Relaxed structures from a DFT study of Mn substituting for Cu at the metastable form of the Σ5 (310)[001] symmetric tilt grain boundary in θ-CuAl2

They can include metastable forms and reference structures, such as a clean host or a free molecule. Learned potentials proposed many of the starting structures, and made any amorphous part.

A periodic cell (Al112Cu55Mn, net moment 3 μB), relaxed in r2SCAN with the first 24 atoms held:
168
Lattice="9.5995 0 0 -2.3999 9.4891 0 0 0 26.8257" pbc="T T T"
Al 3.6 2.923 0.104
Al 8.4 2.923 0.104
Al -1.199 8.609 0.603
Al 3.6 8.609 0.603
Al 1.2 2.203 1.254
Al 6 2.203 1.254
Cu 0.021 4.552 1.333
Cu 2.38 4.552 1.333
Cu 4.82 4.552 1.333
Cu 7.179 4.552 1.333
Al 3.6 0.436 1.421
Al 8.4 0.436 1.421
Al 1.2 6.786 1.358
Al 6 6.786 1.358
Al 1.2 6.831 25.486
Al 6 6.831 25.486
Al 1.2 3.562 25.773
Al 6 3.562 25.773
Cu 0.025 1.041 26.032
Cu 2.376 1.041 26.032
Cu 4.824 1.041 26.032
Cu 7.175 1.041 26.032
Al -1.199 5.928 26.422
Al 3.6 5.928 26.422
Al 3.608 2.863 2.867
Al 8.416 2.864 2.866
Al -1.194 6.094 2.888
Al 3.604 6.093 2.887
Cu 0.018 8.307 2.975
Cu 2.416 8.31 2.969
Cu 4.816 8.306 2.964
Cu 7.218 8.313 2.969
Al 1.232 0.969 3.515
Al 6.027 0.965 3.514
Al 6.019 4.27 3.544
Al 1.217 4.268 3.55
Al 1.228 6.716 4.644
Al 6.036 6.719 4.628
Al 3.626 0.324 4.705
Al 8.429 0.326 4.692
Cu 0.035 2.586 5.048
Cu 4.829 2.594 5.033
Cu 7.238 2.599 5.035
Cu 2.433 2.594 5.051
Al -1.152 4.841 5.292
Al 3.631 4.837 5.295
Al -1.164 8.013 5.279
Al 3.636 8.006 5.265
Al 1.262 0.919 6.539
Al 6.051 0.925 6.487
Al 6.032 4.167 6.638
Al 1.234 4.159 6.67
Cu 0.048 6.392 6.919
Cu 2.437 6.395 6.916
Cu 4.844 6.395 6.879
Cu 7.248 6.385 6.903
Al 1.24 8.625 7.115
Al 6.077 8.614 7.096
Al 8.459 2.357 7.249
Al 3.644 2.349 7.258
Al 3.66 7.97 8.447
Al -1.151 4.758 8.487
Al 3.627 4.761 8.487
Al -1.139 7.964 8.5
Cu 0.067 0.682 8.745
Cu 4.855 0.686 8.688
Cu 7.289 0.694 8.663
Cu 2.472 0.68 8.77
Al 6.026 2.931 9.01
Al 1.292 2.913 9.072
Al 6.036 6.091 9.139
Al 1.249 6.141 9.21
Al 6.095 8.495 10.328
Al 8.485 2.203 10.382
Al 3.678 2.073 10.537
Al 1.298 8.6 10.467
Al 6.187 0.269 10.724
Cu 0.035 4.444 10.727
Cu 4.834 4.409 10.706
Cu 7.247 4.471 10.718
Cu 2.457 4.404 10.779
Al 3.67 6.721 10.813
Al -1.152 6.79 10.874
Al 1.256 0.329 10.954
Al 6.157 2.64 11.975
Al 1.2 2.654 12.107
Al 5.949 5.838 12.382
Al 1.146 5.879 12.381
Mn 4.711 0.655 12.6
Cu 4.727 8.499 12.593
Cu 7.139 8.487 12.638
Cu 0.129 8.476 12.707
Al 3.647 3.373 12.994
Al 8.435 3.603 12.971
Al -1.264 6.605 13.543
Al 3.438 6.698 13.461
Al 8.272 0.916 14.02
Al 3.237 0.846 14.451
Al 5.869 7.275 14.622
Al 5.828 2.587 14.695
Cu 2.29 4.922 14.656
Cu 4.707 4.928 14.651
Cu 7.067 4.888 14.685
Al 1.099 7.272 14.716
Al 1.034 2.699 14.822
Cu -0.088 4.93 14.78
Al 3.436 9.105 14.823
Al -1.423 8.989 14.958
Al 3.508 6.614 16.241
Al 3.49 3.412 16.284
Al 8.238 3.392 16.312
Al -1.305 6.573 16.302
Cu -0.169 1.185 16.45
Cu 7.045 1.175 16.408
Cu 4.656 1.202 16.534
Cu 2.211 1.211 16.572
Al 1.121 5.231 16.942
Al 5.883 5.222 16.916
Al 5.864 8.497 16.905
Al 1.053 8.541 16.981
Al 1.066 2.814 18.099
Al 5.889 2.8 18.085
Al -1.361 9.143 18.19
Al 3.487 9.154 18.157
Cu 2.305 6.891 18.448
Cu -0.103 6.894 18.487
Cu 4.696 6.891 18.455
Cu 7.094 6.873 18.459
Al 8.267 1.466 18.723
Al 3.513 4.643 18.708
Al 8.316 4.645 18.726
Al 3.481 1.473 18.786
Al 1.126 8.539 19.982
Al 5.924 8.544 19.965
Al 1.113 5.322 20.078
Al 5.91 5.322 20.081
Cu -0.079 3.085 20.341
Cu 2.321 3.112 20.343
Cu 4.724 3.097 20.342
Cu 7.123 3.096 20.334
Al 1.142 0.864 20.581
Al 5.942 0.858 20.565
Al -1.279 7.137 20.695
Al 3.532 7.14 20.682
Al 3.541 1.504 21.902
Al 8.333 1.503 21.904
Al 3.564 4.74 21.917
Al 8.359 4.73 21.914
Cu -0.05 8.777 22.2
Cu 2.365 8.789 22.189
Cu 4.751 8.776 22.19
Cu 7.162 8.792 22.188
Al 1.171 6.54 22.469
Al 5.973 6.538 22.47
Al 1.161 3.384 22.588
Al 5.958 3.383 22.585
Al 1.182 0.95 23.765
Al 5.981 0.949 23.763
Al -1.224 7.297 23.882
Al 3.579 7.296 23.878
Al 3.593 2.712 24.248
Al 8.395 2.711 24.248
Cu -0.021 5.032 24.181
Cu 2.393 5.028 24.169
Cu 4.779 5.033 24.182
Cu 7.193 5.027 24.169
Al 1.18 9.152 24.349
Al 5.978 9.152 24.347

A slab (Al112Cu55Mn, net moment 3.1 μB), relaxed in r2SCAN with the first 24 atoms held:
168
Lattice="9.5995 0 0 -2.3999 9.4891 0 0 0 39.15" pbc="T T F"
Al 1.202 6.825 18.48
Al 6.001 6.825 18.48
Al 1.202 3.579 18.765
Al 6.001 3.579 18.765
Cu 0.028 1.049 19.015
Cu 2.376 1.049 19.015
Cu 4.827 1.049 19.015
Cu 7.175 1.049 19.015
Al -1.198 5.928 19.406
Al 3.602 5.928 19.406
Al 3.602 2.924 19.927
Al 8.401 2.924 19.927
Al -1.198 8.62 20.423
Al 3.602 8.62 20.423
Al 1.202 2.212 21.069
Al 6.001 2.212 21.069
Al 3.602 0.432 21.234
Al 8.401 0.432 21.234
Cu 0.023 4.559 21.152
Cu 2.381 4.559 21.152
Cu 4.822 4.559 21.152
Cu 7.181 4.559 21.152
Al 1.202 6.794 21.172
Al 6.001 6.794 21.172
Al -1.213 6.898 6.513
Al 3.587 6.898 6.512
Al 1.186 7.234 7.51
Al 5.986 7.233 7.511
Cu -0.012 5.017 7.654
Cu 2.388 5.017 7.651
Cu 4.787 5.017 7.654
Cu 7.188 5.017 7.651
Al 1.188 2.914 8.122
Al 5.987 2.914 8.122
Al -1.201 9 8.101
Al 3.598 8.999 8.101
Al 3.588 3.435 9.231
Al 8.387 3.435 9.231
Al -1.211 6.54 9.285
Al 3.588 6.54 9.285
Cu -0.006 1.216 9.484
Cu 2.389 1.219 9.485
Cu 4.794 1.216 9.485
Cu 7.188 1.219 9.485
Al 1.191 8.523 9.841
Al 5.991 8.523 9.841
Al 1.191 5.285 9.906
Al 5.991 5.285 9.906
Al 1.19 2.848 11.063
Al 5.99 2.848 11.063
Al -1.211 9.164 11.143
Al 3.589 9.165 11.143
Cu -0.009 6.92 11.446
Cu 2.392 6.919 11.448
Cu 4.791 6.92 11.446
Cu 7.192 6.919 11.448
Al 3.594 4.652 11.648
Al 8.394 4.652 11.648
Al 3.593 1.51 11.715
Al 8.392 1.51 11.716
Al 1.193 8.575 12.939
Al 5.993 8.574 12.939
Al 1.189 5.342 13.037
Al 5.989 5.342 13.037
Cu -0.007 3.112 13.312
Cu 2.388 3.115 13.309
Cu 4.793 3.113 13.312
Cu 7.188 3.114 13.31
Al 1.194 0.872 13.552
Al 5.993 0.872 13.553
Al -1.203 7.141 13.666
Al 3.596 7.142 13.665
Al 3.589 1.519 14.885
Al 8.389 1.519 14.885
Al 3.595 4.734 14.897
Al 8.395 4.733 14.897
Cu -0.01 8.789 15.167
Cu 2.402 8.789 15.167
Cu 4.79 8.79 15.167
Cu 7.202 8.789 15.167
Al 1.2 6.548 15.449
Al 6.001 6.547 15.448
Al 1.199 3.381 15.56
Al 5.998 3.381 15.56
Al 1.2 0.956 16.745
Al 6 0.956 16.745
Al -1.202 7.306 16.877
Al 3.597 7.304 16.873
Cu -0.005 5.032 17.145
Cu 2.408 5.031 17.149
Cu 4.795 5.032 17.145
Cu 7.208 5.031 17.148
Al 3.607 2.717 17.242
Al 8.407 2.717 17.243
Al 1.2 9.153 17.33
Al 6 9.153 17.33
Al 3.606 2.856 22.684
Al 8.402 2.856 22.686
Al -1.194 6.099 22.707
Al 3.606 6.096 22.709
Cu 0.004 8.316 22.805
Cu 2.405 8.315 22.793
Cu 4.804 8.314 22.806
Cu 7.203 8.314 22.796
Al 1.198 0.981 23.333
Al 6.002 0.982 23.334
Al 1.199 4.27 23.366
Al 5.998 4.268 23.367
Al 3.602 0.334 24.538
Al 8.403 0.332 24.541
Al 1.206 6.728 24.465
Al 6.004 6.718 24.471
Cu -0.001 2.595 24.873
Cu 2.403 2.6 24.864
Cu 4.803 2.594 24.871
Cu 7.202 2.603 24.877
Al -1.199 4.858 25.116
Al 3.604 4.853 25.124
Al -1.197 8.039 25.11
Al 3.605 8.04 25.103
Al 1.203 0.943 26.384
Al 6.011 0.936 26.383
Al 1.199 4.173 26.481
Al 5.998 4.178 26.501
Cu 0.011 6.413 26.737
Cu 2.407 6.435 26.71
Cu 4.801 6.42 26.737
Cu 7.207 6.431 26.726
Al 1.201 8.649 26.966
Al 6.007 8.661 26.968
Al 3.607 2.336 27.075
Al 8.41 2.351 27.098
Al -1.194 4.777 28.277
Al 3.584 4.766 28.287
Al -1.186 7.947 28.388
Al 3.611 7.979 28.364
Cu 0.013 0.711 28.617
Cu 2.401 0.684 28.589
Cu 4.803 0.718 28.602
Cu 7.204 0.71 28.607
Al 1.225 2.946 28.893
Al 6.006 2.947 28.888
Al 1.232 6.109 28.983
Al 6.009 6.121 28.971
Al 1.202 8.591 30.141
Al 5.993 8.566 30.137
Al 3.599 2.244 30.188
Al 8.393 2.266 30.185
Cu -0.012 4.496 30.549
Cu 4.818 4.495 30.541
Cu 7.21 4.501 30.53
Mn 2.413 4.48 30.582
Al -1.198 6.74 30.825
Al 3.597 6.757 30.804
Al 1.198 0.344 30.861
Al 5.996 0.384 30.858
Al 1.179 2.749 32.035
Al 6.003 6.149 31.977
Al 1.226 6.164 31.991
Al 6.015 2.783 32.057
Cu 0.019 8.261 32.375
Cu 2.399 8.314 32.382
Cu 4.811 8.289 32.369
Cu 7.188 8.274 32.379
Al 3.577 0.947 32.631
Al 8.412 0.963 32.584
Al 3.606 3.626 32.653
Al 8.391 3.674 32.659

A slab (Al112Cu55Mn, net moment 3.4 μB), relaxed in r2SCAN with the first 24 atoms held:
168
Lattice="9.5995 0 0 -2.3999 9.4891 0 0 0 39.15" pbc="T T F"
Al 1.202 6.825 18.48
Al 6.001 6.825 18.48
Al 1.202 3.579 18.765
Al 6.001 3.579 18.765
Cu 0.028 1.049 19.015
Cu 2.376 1.049 19.015
Cu 4.827 1.049 19.015
Cu 7.175 1.049 19.015
Al -1.198 5.928 19.406
Al 3.602 5.928 19.406
Al 3.602 2.924 19.927
Al 8.401 2.924 19.927
Al -1.198 8.62 20.423
Al 3.602 8.62 20.423
Al 1.202 2.212 21.069
Al 6.001 2.212 21.069
Al 3.602 0.432 21.234
Al 8.401 0.432 21.234
Cu 0.023 4.559 21.152
Cu 2.381 4.559 21.152
Cu 4.822 4.559 21.152
Cu 7.181 4.559 21.152
Al 1.202 6.794 21.172
Al 6.001 6.794 21.172
Al -1.263 6.833 6.443
Al 3.541 6.993 6.522
Al 1.097 7.336 7.481
Al 5.971 7.259 7.484
Cu 7.15 5.018 7.642
Cu -0.042 5.056 7.649
Cu 2.353 5.125 7.637
Cu 4.75 5.069 7.652
Al -1.398 8.983 7.95
Al 5.945 2.931 8.124
Al 1.163 2.984 8.062
Al 3.555 9.077 8.1
Al 3.542 3.493 9.232
Al 8.363 3.467 9.226
Mn 2.399 1.163 9.283
Al -1.243 6.576 9.265
Al 3.578 6.609 9.289
Cu -0.027 1.242 9.45
Cu 4.805 1.249 9.518
Cu 7.183 1.246 9.504
Al 5.972 8.536 9.839
Al 1.171 5.322 9.891
Al 5.963 5.299 9.901
Al 1.205 8.499 9.895
Al 1.218 2.834 11.021
Al 5.982 2.868 11.08
Al -1.191 9.173 11.096
Al 3.598 9.174 11.165
Cu 7.191 6.934 11.436
Cu -0.02 6.9 11.458
Cu 2.387 6.921 11.466
Cu 4.79 6.926 11.456
Al 8.392 4.648 11.649
Al 3.544 1.504 11.678
Al 8.399 1.528 11.706
Al 3.594 4.671 11.668
Al 1.194 8.575 12.95
Al 5.996 8.589 12.929
Al 1.182 5.337 13.047
Al 5.993 5.349 13.038
Cu -0.004 3.107 13.297
Cu 2.385 3.119 13.309
Cu 4.782 3.105 13.304
Cu 7.185 3.122 13.313
Al 1.191 0.866 13.536
Al 5.991 0.883 13.564
Al -1.212 7.145 13.664
Al 3.598 7.14 13.675
Al 3.582 1.521 14.883
Al 8.392 1.526 14.885
Al 3.592 4.731 14.898
Al 8.393 4.734 14.895
Cu -0.011 8.792 15.169
Cu 2.403 8.791 15.17
Cu 4.792 8.796 15.167
Cu 7.201 8.794 15.162
Al 6.004 6.549 15.448
Al 1.201 6.551 15.454
Al 1.196 3.384 15.555
Al 5.996 3.382 15.558
Al 1.2 0.959 16.743
Al 5.999 0.958 16.745
Al -1.204 7.305 16.87
Al 3.598 7.304 16.869
Cu -0.004 5.033 17.144
Cu 4.796 5.032 17.14
Al 3.605 2.716 17.244
Al 8.407 2.719 17.244
Cu 2.409 5.031 17.154
Cu 7.209 5.033 17.152
Al 1.201 9.155 17.331
Al 6.002 9.154 17.329
Al 3.603 2.856 22.685
Al 8.403 2.856 22.685
Al -1.195 6.096 22.71
Al 3.605 6.096 22.71
Cu 0.003 8.314 22.799
Cu 2.403 8.314 22.798
Cu 4.803 8.314 22.8
Cu 7.202 8.314 22.799
Al 1.202 0.98 23.332
Al 6.002 0.98 23.331
Al 1.199 4.268 23.367
Al 5.998 4.268 23.366
Al 3.603 0.33 24.541
Al 8.402 0.33 24.541
Al 1.204 6.722 24.465
Al 6.004 6.722 24.465
Cu 0.002 2.595 24.871
Cu 2.403 2.596 24.87
Cu 4.802 2.594 24.871
Cu 7.203 2.596 24.87
Al -1.2 4.851 25.119
Al 3.6 4.851 25.119
Al -1.199 8.04 25.105
Al 3.601 8.04 25.105
Al 1.208 0.941 26.384
Al 6.008 0.94 26.384
Al 1.201 4.173 26.489
Al 6.001 4.173 26.488
Cu 0.002 6.424 26.724
Cu 2.403 6.425 26.727
Cu 4.801 6.424 26.723
Cu 7.203 6.425 26.727
Al 1.202 8.656 26.969
Al 6.002 8.656 26.969
Al 3.605 2.338 27.085
Al 8.406 2.337 27.085
Al -1.195 4.765 28.263
Al 3.605 4.765 28.263
Al -1.192 7.961 28.379
Al 3.608 7.961 28.379
Cu 0.01 0.705 28.608
Cu 2.404 0.705 28.608
Cu 4.81 0.705 28.608
Cu 7.203 0.706 28.608
Al 1.204 2.943 28.881
Al 6.003 2.943 28.88
Al 1.202 6.12 28.971
Al 6.001 6.119 28.97
Al 1.21 8.571 30.133
Al 6.009 8.57 30.132
Al 3.604 2.263 30.179
Al 8.404 2.263 30.179
Cu 0 4.49 30.514
Cu 2.41 4.49 30.514
Cu 4.799 4.49 30.514
Cu 7.209 4.49 30.514
Al -1.196 6.723 30.801
Al 3.604 6.723 30.8
Al 1.207 0.364 30.868
Al 6.007 0.364 30.868
Al 1.208 2.788 32.008
Al 6.008 2.789 32.009
Al 1.205 6.123 31.965
Al 6.005 6.122 31.966
Cu 0.016 8.257 32.359
Cu 2.396 8.256 32.36
Cu 4.816 8.257 32.359
Cu 7.195 8.256 32.359
Al 3.61 0.938 32.567
Al 8.41 0.937 32.566
Al 3.608 3.658 32.63
Al 8.408 3.658 32.63

A slab (Al112Cu55Mn, net moment 3.9 μB), relaxed in r2SCAN with the first 24 atoms held:
168
Lattice="9.5995 0 0 -2.3999 9.4891 0 0 0 39.15" pbc="T T F"
Al 1.202 6.825 18.48
Al 6.001 6.825 18.48
Al 1.202 3.579 18.765
Al 6.001 3.579 18.765
Cu 0.028 1.049 19.015
Cu 2.376 1.049 19.015
Cu 4.827 1.049 19.015
Cu 7.175 1.049 19.015
Al -1.198 5.928 19.406
Al 3.602 5.928 19.406
Al 3.602 2.924 19.927
Al 8.401 2.924 19.927
Al -1.198 8.62 20.423
Al 3.602 8.62 20.423
Al 1.202 2.212 21.069
Al 6.001 2.212 21.069
Al 3.602 0.432 21.234
Al 8.401 0.432 21.234
Cu 0.023 4.559 21.152
Cu 2.381 4.559 21.152
Cu 4.822 4.559 21.152
Cu 7.181 4.559 21.152
Al 1.202 6.794 21.172
Al 6.001 6.794 21.172
Al -1.25 6.872 6.502
Al 3.525 7.038 6.481
Mn 4.768 4.895 7.265
Al 5.956 7.24 7.516
Al 1.129 7.259 7.513
Cu 2.361 5.065 7.641
Cu -0.024 5.02 7.666
Cu 7.186 4.991 7.652
Al 6.033 2.822 8.087
Al 1.21 2.939 8.123
Al -1.216 8.988 8.098
Al 3.585 9.061 8.118
Al 8.396 3.436 9.25
Al 3.63 3.453 9.214
Al 3.612 6.526 9.232
Al -1.229 6.526 9.285
Cu 0.01 1.22 9.481
Cu 2.398 1.229 9.477
Cu 4.799 1.219 9.532
Cu 7.207 1.22 9.525
Al 5.952 5.27 9.836
Al 1.193 8.53 9.843
Al 6.001 8.526 9.841
Al 1.199 5.298 9.899
Al 1.2 2.858 11.06
Al 6 2.861 11.069
Al -1.202 9.164 11.143
Al 3.603 9.16 11.162
Cu -0.007 6.92 11.436
Cu 2.4 6.918 11.423
Cu 4.793 6.911 11.423
Cu 7.186 6.906 11.433
Al 3.602 4.651 11.641
Al 3.594 1.512 11.727
Al 8.41 1.509 11.73
Al 8.392 4.653 11.651
Al 1.195 8.566 12.935
Al 5.994 8.561 12.933
Al 1.193 5.35 13.03
Al 5.989 5.347 13.036
Cu -0.002 3.118 13.313
Cu 2.394 3.119 13.307
Cu 4.798 3.118 13.319
Cu 7.192 3.118 13.317
Al 1.198 0.876 13.553
Al 5.997 0.879 13.563
Al -1.203 7.14 13.655
Al 3.596 7.141 13.65
Al 3.591 1.52 14.886
Al 8.394 1.518 14.886
Al 3.597 4.739 14.898
Al 8.396 4.739 14.899
Cu -0.009 8.788 15.166
Cu 2.403 8.787 15.162
Cu 4.791 8.786 15.164
Cu 7.203 8.788 15.16
Al 1.2 6.547 15.448
Al 6.001 6.546 15.45
Al 1.201 3.381 15.559
Al 6 3.383 15.565
Al 1.2 0.956 16.743
Al 6 0.955 16.744
Al -1.201 7.304 16.871
Al 3.598 7.303 16.871
Cu -0.004 5.031 17.146
Cu 2.408 5.032 17.147
Cu 4.795 5.032 17.148
Al 3.606 2.717 17.244
Al 8.405 2.716 17.243
Cu 7.209 5.033 17.152
Al 1.201 9.153 17.329
Al 6 9.155 17.328
Al 3.602 2.856 22.685
Al 8.402 2.857 22.685
Al -1.196 6.097 22.709
Al 3.604 6.096 22.71
Cu 0.002 8.315 22.8
Cu 2.402 8.313 22.799
Cu 4.802 8.315 22.8
Cu 7.202 8.314 22.799
Al 1.2 0.98 23.332
Al 6 0.98 23.332
Al 1.198 4.269 23.367
Al 5.998 4.269 23.367
Al 3.601 0.33 24.541
Al 8.401 0.33 24.541
Al 1.203 6.723 24.466
Al 6.002 6.722 24.466
Cu 0 2.595 24.871
Cu 2.401 2.597 24.871
Cu 4.8 2.595 24.871
Cu 7.201 2.597 24.871
Al -1.202 4.852 25.118
Al 3.598 4.852 25.119
Al -1.2 8.041 25.105
Al 3.6 8.041 25.106
Al 1.205 0.941 26.384
Al 6.005 0.941 26.384
Al 1.199 4.175 26.489
Al 5.999 4.174 26.488
Cu -0.001 6.425 26.724
Cu 2.401 6.426 26.728
Cu 4.799 6.425 26.724
Cu 7.201 6.426 26.727
Al 1.199 8.658 26.97
Al 5.999 8.657 26.97
Al 3.603 2.339 27.085
Al 8.403 2.34 27.085
Al -1.198 4.766 28.263
Al 3.602 4.766 28.264
Al -1.195 7.962 28.38
Al 3.605 7.962 28.38
Cu 0.007 0.706 28.608
Cu 2.401 0.707 28.608
Cu 4.807 0.706 28.608
Cu 7.2 0.707 28.609
Al 1.2 2.945 28.881
Al 6 2.945 28.881
Al 1.198 6.121 28.971
Al 5.998 6.121 28.971
Al 1.206 8.572 30.133
Al 6.005 8.572 30.133
Al 3.601 2.264 30.179
Al 8.401 2.264 30.179
Cu -0.004 4.492 30.514
Cu 2.406 4.492 30.515
Cu 4.796 4.492 30.514
Cu 7.206 4.492 30.515
Al -1.2 6.724 30.801
Al 3.6 6.725 30.802
Al 1.203 0.366 30.868
Al 6.003 0.366 30.869
Al 1.205 2.79 32.01
Al 6.005 2.791 32.011
Al 1.201 6.124 31.967
Al 6.001 6.124 31.966
Cu 0.013 8.259 32.359
Cu 2.392 8.258 32.36
Cu 4.812 8.259 32.359
Cu 7.192 8.258 32.36
Al 3.606 0.939 32.568
Al 8.406 0.939 32.567
Al 3.604 3.66 32.631
Al 8.405 3.66 32.63

A slab (Al112Cu55Mn, net moment 4.2 μB), relaxed in r2SCAN with the first 24 atoms held:
168
Lattice="9.5995 0 0 -2.3999 9.4891 0 0 0 39.15" pbc="T T F"
Al 1.202 6.825 18.48
Al 6.001 6.825 18.48
Al 1.202 3.579 18.765
Al 6.001 3.579 18.765
Cu 0.028 1.049 19.015
Cu 2.376 1.049 19.015
Cu 4.827 1.049 19.015
Cu 7.175 1.049 19.015
Al -1.198 5.928 19.406
Al 3.602 5.928 19.406
Al 3.602 2.924 19.927
Al 8.401 2.924 19.927
Al -1.198 8.62 20.423
Al 3.602 8.62 20.423
Al 1.202 2.212 21.069
Al 6.001 2.212 21.069
Al 3.602 0.432 21.234
Al 8.401 0.432 21.234
Cu 0.023 4.559 21.152
Cu 2.381 4.559 21.152
Cu 4.822 4.559 21.152
Cu 7.181 4.559 21.152
Al 1.202 6.794 21.172
Al 6.001 6.794 21.172
Al -1.211 6.897 6.512
Al 3.589 6.897 6.511
Al 1.188 7.233 7.51
Al 5.988 7.233 7.51
Cu -0.011 5.016 7.654
Cu 2.39 5.016 7.65
Cu 4.789 5.016 7.654
Cu 7.189 5.017 7.65
Al 1.189 2.913 8.122
Al 5.989 2.913 8.122
Al -1.199 8.999 8.1
Al 3.601 8.999 8.1
Al 3.589 3.434 9.23
Al 8.389 3.434 9.231
Al -1.209 6.54 9.285
Al 3.59 6.54 9.285
Cu -0.005 1.216 9.485
Cu 2.39 1.218 9.485
Cu 4.795 1.216 9.484
Cu 7.189 1.218 9.485
Al 1.192 8.523 9.84
Al 5.992 8.523 9.84
Al 1.193 5.285 9.906
Al 5.992 5.285 9.906
Al 1.191 2.848 11.063
Al 5.99 2.848 11.062
Al -1.21 9.164 11.143
Al 3.589 9.164 11.142
Cu -0.008 6.919 11.445
Cu 2.393 6.918 11.447
Cu 4.792 6.919 11.445
Cu 7.192 6.919 11.447
Al 3.595 4.652 11.648
Al 8.394 4.652 11.648
Al 3.593 1.509 11.715
Al 8.393 1.51 11.715
Al 1.193 8.574 12.938
Al 5.993 8.574 12.938
Al 1.19 5.343 13.037
Al 5.989 5.343 13.037
Cu -0.006 3.113 13.312
Cu 2.388 3.115 13.309
Cu 4.794 3.113 13.312
Cu 7.188 3.115 13.309
Al 1.194 0.872 13.552
Al 5.994 0.872 13.552
Al -1.202 7.141 13.665
Al 3.597 7.141 13.665
Al 3.589 1.519 14.884
Al 8.389 1.519 14.885
Al 3.595 4.734 14.897
Al 8.395 4.734 14.897
Cu -0.01 8.789 15.168
Cu 2.402 8.789 15.166
Cu 4.79 8.79 15.167
Cu 7.202 8.789 15.166
Al 1.2 6.548 15.449
Al 5.999 6.548 15.449
Al 1.199 3.381 15.56
Al 5.999 3.381 15.56
Al 1.2 0.957 16.745
Al 6 0.956 16.745
Al -1.203 7.305 16.875
Al 3.597 7.305 16.874
Cu -0.005 5.032 17.146
Cu 2.408 5.032 17.148
Cu 4.795 5.032 17.145
Cu 7.207 5.032 17.148
Al 3.607 2.717 17.242
Al 8.406 2.717 17.242
Al 1.201 9.153 17.33
Al 6 9.153 17.33
Al 3.603 2.855 22.686
Al 8.402 2.857 22.685
Al -1.196 6.097 22.709
Al 3.604 6.096 22.71
Cu 0.002 8.314 22.799
Cu 2.402 8.313 22.797
Cu 4.801 8.313 22.799
Cu 7.202 8.314 22.797
Al 1.2 0.981 23.331
Al 5.998 0.979 23.331
Al 1.199 4.27 23.368
Al 5.998 4.268 23.366
Al 3.601 0.329 24.541
Al 8.4 0.332 24.536
Al 1.201 6.726 24.468
Al 6.001 6.723 24.464
Cu -0.001 2.595 24.87
Cu 2.401 2.595 24.872
Cu 4.8 2.594 24.873
Cu 7.2 2.597 24.871
Al -1.204 4.853 25.119
Al 3.593 4.851 25.121
Al -1.201 8.043 25.107
Al 3.599 8.042 25.104
Al 1.208 0.941 26.389
Al 6.006 0.939 26.385
Al 1.196 4.176 26.486
Al 5.999 4.176 26.488
Cu -0.003 6.427 26.73
Cu 2.396 6.433 26.731
Cu 4.795 6.427 26.72
Cu 7.198 6.427 26.725
Al 1.2 8.662 26.97
Al 6.001 8.659 26.963
Al 3.603 2.332 27.087
Al 8.405 2.336 27.085
Al -1.205 4.765 28.264
Al 3.587 4.77 28.25
Al -1.192 7.958 28.386
Al 3.603 7.96 28.387
Cu 0.012 0.703 28.609
Cu 2.41 0.693 28.625
Cu 4.808 0.705 28.617
Cu 7.202 0.704 28.605
Al 1.191 2.939 28.871
Al 6 2.94 28.881
Al 5.996 6.118 28.962
Al 1.184 6.153 28.989
Al 6.004 8.562 30.118
Al 8.393 2.247 30.189
Al 3.595 2.286 30.172
Al 1.25 8.589 30.221
Cu -0.019 4.481 30.517
Cu 2.388 4.502 30.476
Cu 4.783 4.506 30.487
Cu 7.192 4.482 30.521
Al -1.2 6.712 30.8
Al 3.555 6.743 30.832
Al 1.191 0.365 30.865
Al 6.001 0.352 30.876
Al 1.202 2.809 32.007
Al 5.944 2.789 32.016
Al 1.186 6.072 32.017
Al 5.982 6.105 31.975
Cu 4.842 8.239 32.337
Cu 7.197 8.25 32.344
Cu 0.004 8.249 32.365
Al 8.335 0.915 32.581
Al 3.401 1.05 32.59
Al 8.372 3.621 32.633
Al 3.575 3.799 32.623
Mn 2.427 8.293 32.791
